Ag2HgSiTe4 (Pmn21)

Ag2HgSiTe4 was modelled from Ag2HgSiS4 (Pmn21; itself a constructed crystal) by replacing S by Te.

Method
Structure relaxed by r2SCAN in our DFT code. Also run on that structure: the hybrid HSE06 (VASP). Relaxed separately: PBEsol (our DFT code).

Computing times, on virtual CPUs of a shared AMD EPYC server
Method | k-points | One run
r2SCAN (our DFT code) | 3×4×4 | 1.8 min on 2 CPUs
r2SCAN (VASP) | 3×4×4 | not given
PBEsol (our DFT code) | 3×4×4 | 2.2 min on 1 CPU
r2SCAN+D3(BJ) (VASP) | 3×4×4 | not given
TASK (VASP) | 3×4×4 | not given
LC-ωPBE (VASP) | 2×2×2 | not given
HSE06 (VASP) | 2×2×2 | not given
One run is the wall time to compute the 16-atom cell from scratch, at fixed geometry with those k-points, plus any analysis of its bands, orbitals and charges, which differs between methods.

Spin-orbit coupling is left out of the properties listed below, though the crystal holds Hg and Te.

Properties
Band gap (eV): r2SCAN gives 0.33, HSE06 gives 0.77, PBEsol gives 0.00
Formation energy (eV/atom): r2SCAN gives −0.141, PBEsol gives −0.067
Volume per atom (Å³): r2SCAN gives 31.58, PBEsol gives 30.51
Bulk modulus (GPa): PBEsol gives 47
Harmonic-mean electron mass (m_e): r2SCAN gives 0.065
Harmonic-mean hole mass (m_e): r2SCAN gives 0.16

In r2SCAN the gap is direct; the valence edge is mainly Te p. LC-ωPBE typically makes a semiconductor's gap 4.5 eV too wide. The hybrid LC-ωPBE in the program VASP disagrees on the band gap, giving 5.15 eV.

Stability
At 0 K, r2SCAN finds no imaginary vibration at the zone centre.

Structure
The crystal is orthorhombic (Pmn21). Its primitive cell in extended XYZ format, in Å:
16
Lattice="8.8212 0 0 0 7.7482 0 0 0 7.392" pbc="T T T"
Si 0 2.545 0.116
Si 4.411 5.204 3.812
Te 0 4.92 0.952
Te 4.411 2.828 4.648
Te 0 2.414 4.973
Te 4.411 5.334 1.277
Te 2.046 1.274 0.937
Te 2.365 6.474 4.633
Te 6.775 1.274 0.937
Te 6.456 6.474 4.633
Ag 2.164 6.363 7.388
Ag 2.246 1.385 3.692
Ag 6.657 6.363 7.388
Ag 6.575 1.385 3.692
Hg 0 4.986 3.823
Hg 4.411 2.762 0.127